Relaxed crystal structures

SrLuAlO4 (C2/m), relaxed in r2SCAN:
{"group": "C2/m", "cell": {"a": 12.754, "b": 3.625, "c": 7.365, "beta": 108.04}, "sites": [["Al", "2a", 0, 0, 0], ["Al", "2c", 0, 0, 0.5], ["Lu", "4i", 0.3603, 0, 0.1765], ["Sr", "4i", 0.3544, 0, 0.6761], ["O", "4i", 0.173, 0, 0.0619], ["O", "4i", 0.1602, 0, 0.6151], ["O", "2b", 0, 0.5, 0], ["O", "2d", 0, 0.5, 0.5], ["O", "4i", 0.002, 0, 0.2474]]}
